Relaxed structures: Fm-3m Ir(100) on P4/mbm Mo3B2(100)

5 cells of Ir(100) on 2 of Mo3B2(100), with [031] along [010]; the film is strained by +3.7% and −0.8% in the plane and −0.9% along its normal. The learned potential PET-MAD placed the film on the substrate, for up to three pairs of terminations. DFT then relaxed up to 6 Å on each side of the interface, with the rest of the substrate held and the rest of the film rigid, and the same atoms of each slab alone.

The interface (B16Ir35Mo24), relaxed in r2SCAN+rVV10:
75
Lattice="0 6.0104 0 -6.2842 0 0 0 0 38.4" pbc="T T F"
Mo -4.713 0.924 7.304
Mo -1.57 0.924 7.304
B -3.142 5.398 7.652
B 0 5.398 7.652
Mo -6.282 3.009 8.06
Mo -3.139 3.009 8.06
B -3.142 0.691 8.881
B 0.001 0.691 8.881
Mo -4.713 4.936 9.236
Mo -1.571 4.936 9.236
Mo -4.714 1.992 10.059
Mo -1.572 1.992 10.059
B -3.143 3.67 10.466
B -0.001 3.67 10.466
Mo -3.142 6.007 11.174
Mo 0 6.007 11.174
B -3.142 2.329 11.802
B 0 2.329 11.802
Mo -4.713 4.043 12.186
Mo -1.571 4.043 12.186
Mo -4.718 1.038 13.07
Mo -1.573 1.044 13.084
B -3.149 5.338 13.496
B -0.002 5.334 13.5
Mo -6.278 3.015 14.137
Mo -3.145 3.007 14.126
B -6.275 0.661 14.84
B -3.14 0.669 14.845
Mo -4.721 5.017 15.228
Mo -1.588 5.017 15.207
Mo -4.714 1.914 16.015
Mo -1.535 1.924 16.035
B -3.136 3.688 16.331
B -0.025 3.713 16.395
Mo -0.023 0.075 17.39
Mo -3.176 0.178 17.496
B -3.08 2.421 17.654
B -0.048 2.412 17.733
Mo -4.677 3.92 17.916
Mo -1.637 4.098 17.945
Ir -5.249 1.47 19.338
Ir -1.416 0.24 19.738
Ir -2.752 2.56 19.753
Ir -0.084 3.877 19.949
Ir -3.881 5.15 19.928
Ir -0.728 2.056 21.686
Ir -4.472 3.231 21.717
Ir -2.023 4.47 21.677
Ir -5.744 5.715 21.688
Ir -3.231 0.891 21.768
Ir -1.35 0.262 23.582
Ir -5.138 1.466 23.596
Ir -2.583 2.686 23.605
Ir -0.096 3.876 23.574
Ir -3.88 5.066 23.599
Ir -3.242 0.868 25.485
Ir -0.728 2.071 25.485
Ir -4.499 3.273 25.485
Ir -1.985 4.475 25.485
Ir -5.756 5.677 25.485
Ir -1.355 0.267 27.398
Ir -5.125 1.469 27.398
Ir -2.612 2.671 27.398
Ir -0.098 3.873 27.398
Ir -3.869 5.075 27.398
Ir -3.238 0.867 29.308
Ir -0.724 2.069 29.308
Ir -4.495 3.271 29.308
Ir -1.981 4.473 29.308
Ir -5.752 5.675 29.308
Ir -1.349 0.264 31.104
Ir -5.119 1.466 31.104
Ir -2.606 2.668 31.104
Ir -0.092 3.87 31.104
Ir -3.862 5.073 31.104

The strained slab of Fm-3m Ir(100) alone (Ir35), relaxed in r2SCAN+rVV10:
35
Lattice="0 6.0104 0 -6.2842 0 0 0 0 25.6" pbc="T T F"
Ir -1.348 0.278 7.199
Ir -5.119 1.48 7.199
Ir -2.605 2.682 7.199
Ir -0.091 3.884 7.199
Ir -3.862 5.087 7.199
Ir -3.233 0.879 8.986
Ir -0.72 2.081 8.986
Ir -4.49 3.283 8.986
Ir -1.976 4.485 8.986
Ir -5.747 5.687 8.986
Ir -1.348 0.278 10.902
Ir -5.119 1.48 10.902
Ir -2.605 2.682 10.902
Ir -0.091 3.884 10.902
Ir -3.862 5.086 10.902
Ir -3.234 0.879 12.799
Ir -0.72 2.082 12.799
Ir -4.491 3.284 12.799
Ir -1.977 4.486 12.799
Ir -5.748 5.688 12.799
Ir -1.347 0.278 14.711
Ir -5.117 1.48 14.711
Ir -2.604 2.682 14.711
Ir -0.09 3.884 14.711
Ir -3.861 5.086 14.711
Ir -3.23 0.878 16.622
Ir -0.717 2.08 16.622
Ir -4.487 3.282 16.622
Ir -1.973 4.484 16.622
Ir -5.744 5.686 16.622
Ir -1.341 0.275 18.418
Ir -5.111 1.477 18.418
Ir -2.598 2.679 18.418
Ir -0.084 3.881 18.418
Ir -3.854 5.084 18.418

The interface (B16Ir35Mo24), relaxed in r2SCAN+rVV10:
75
Lattice="0 6.0104 0 -6.2842 0 0 0 0 38.4" pbc="T T F"
Mo -3.146 0.13 7.191
Mo -0.004 0.13 7.191
B -3.146 2.267 7.885
B -0.004 2.267 7.885
Mo -4.711 4.006 8.211
Mo -1.569 4.006 8.211
Mo -4.714 0.981 9.041
Mo -1.572 0.981 9.041
B -3.144 5.27 9.384
B -0.001 5.27 9.384
Mo -3.144 2.999 10.113
Mo -0.002 2.999 10.113
B -3.142 0.673 10.806
B 0 0.673 10.806
Mo -4.714 4.98 11.147
Mo -1.571 4.98 11.147
Mo -4.713 1.969 12.075
Mo -1.571 1.969 12.075
B -3.142 3.682 12.431
B 0 3.682 12.431
Mo -3.142 0 13.108
Mo 0 0 13.108
B -3.142 2.349 13.797
B 0.001 2.342 13.78
Mo -1.578 4.051 14.147
Mo -4.708 4.062 14.165
Mo -1.569 1.048 15.036
Mo -4.704 1.063 15.019
B -6.277 5.333 15.468
B -3.151 5.332 15.49
Mo -0.011 3.018 16.12
Mo -3.116 3.031 16.202
B -6.272 0.653 16.708
B -3.178 0.676 16.724
Mo -1.584 5.034 17.177
Mo -4.733 5.058 17.191
Mo -4.741 1.894 17.919
Mo -1.559 1.695 17.951
B -6.227 3.647 18.313
B -2.965 3.664 18.667
Ir -4.713 4.202 19.762
Ir -2.157 5.457 19.81
Ir -5.917 0.612 19.894
Ir -3.373 1.816 20.04
Ir -0.969 3.054 20.031
Ir -1.509 1.184 21.846
Ir -5.338 2.409 21.825
Ir -2.806 3.651 21.847
Ir -0.283 4.859 21.84
Ir -4.064 6.004 21.814
Ir -5.928 0.623 23.734
Ir -3.434 1.817 23.707
Ir -0.919 3.024 23.721
Ir -4.707 4.216 23.702
Ir -2.187 5.424 23.721
Ir -4.061 0.016 25.612
Ir -1.547 1.219 25.612
Ir -5.317 2.421 25.612
Ir -2.804 3.623 25.612
Ir -0.29 4.825 25.612
Ir -5.944 0.617 27.525
Ir -3.43 1.819 27.525
Ir -0.917 3.021 27.525
Ir -4.687 4.223 27.525
Ir -2.174 5.425 27.525
Ir -4.057 0.015 29.436
Ir -1.543 1.217 29.436
Ir -5.314 2.419 29.436
Ir -2.8 3.621 29.436
Ir -0.286 4.823 29.436
Ir -5.938 0.615 31.232
Ir -3.424 1.817 31.232
Ir -0.911 3.019 31.232
Ir -4.681 4.221 31.232
Ir -2.167 5.423 31.232

The interface (B16Ir35Mo24), relaxed in r2SCAN+rVV10:
75
Lattice="0 6.0104 0 -6.2842 0 0 0 0 38.4" pbc="T T F"
B -6.282 2.411 7.183
B -3.14 2.411 7.183
Mo -4.715 3.976 7.49
Mo -1.573 3.976 7.49
Mo -4.713 1.036 8.183
Mo -1.571 1.036 8.183
B -6.283 5.343 8.597
B -3.141 5.343 8.597
Mo -3.144 3.031 9.336
Mo -0.002 3.031 9.336
B -3.142 0.703 9.898
B 0 0.703 9.898
Mo -4.712 5.011 10.37
Mo -1.569 5.011 10.37
Mo -4.713 1.947 11.279
Mo -1.571 1.947 11.279
B -3.142 3.688 11.627
B 0 3.688 11.627
Mo -3.142 0 12.302
Mo 0 0 12.302
B -3.142 2.327 12.982
B 0 2.329 12.995
Mo -4.713 4.021 13.342
Mo -1.563 4.026 13.339
Mo -4.72 1.039 14.249
Mo -1.571 1.05 14.267
B -3.144 5.333 14.606
B -0.005 5.325 14.591
Mo -3.132 2.985 15.32
Mo -6.275 2.987 15.374
B -3.139 0.662 15.994
B -0.012 0.686 15.965
Mo -4.761 4.974 16.277
Mo -1.581 4.964 16.294
Mo -4.667 1.897 17.229
Mo -1.573 1.942 17.337
B -3.168 3.683 17.537
B -6.283 3.676 17.811
Mo -0.022 6.008 18.23
Mo -3.172 5.779 18.253
Ir -5.903 2.284 19.566
Ir -3.305 3.336 19.61
Ir -1.976 1.071 19.99
Ir -0.859 4.54 19.993
Ir -4.665 5.764 20.177
Ir -3.981 1.602 21.834
Ir -5.271 3.901 21.839
Ir -2.686 5.139 21.836
Ir -0.272 0.368 21.89
Ir -1.497 2.752 21.915
Ir -5.885 2.144 23.732
Ir -3.388 3.366 23.729
Ir -4.624 5.76 23.731
Ir -2.153 0.942 23.755
Ir -0.841 4.564 23.752
Ir -0.232 0.352 25.636
Ir -4.002 1.554 25.636
Ir -1.489 2.756 25.636
Ir -5.259 3.958 25.636
Ir -2.745 5.16 25.636
Ir -2.115 0.952 27.549
Ir -5.886 2.154 27.549
Ir -3.372 3.356 27.549
Ir -0.858 4.558 27.549
Ir -4.629 5.76 27.549
Ir -0.228 0.35 29.459
Ir -3.998 1.552 29.459
Ir -1.485 2.754 29.459
Ir -5.255 3.956 29.459
Ir -2.742 5.158 29.459
Ir -2.109 0.95 31.255
Ir -5.88 2.152 31.255
Ir -3.366 3.354 31.255
Ir -0.852 4.556 31.255
Ir -4.623 5.758 31.255
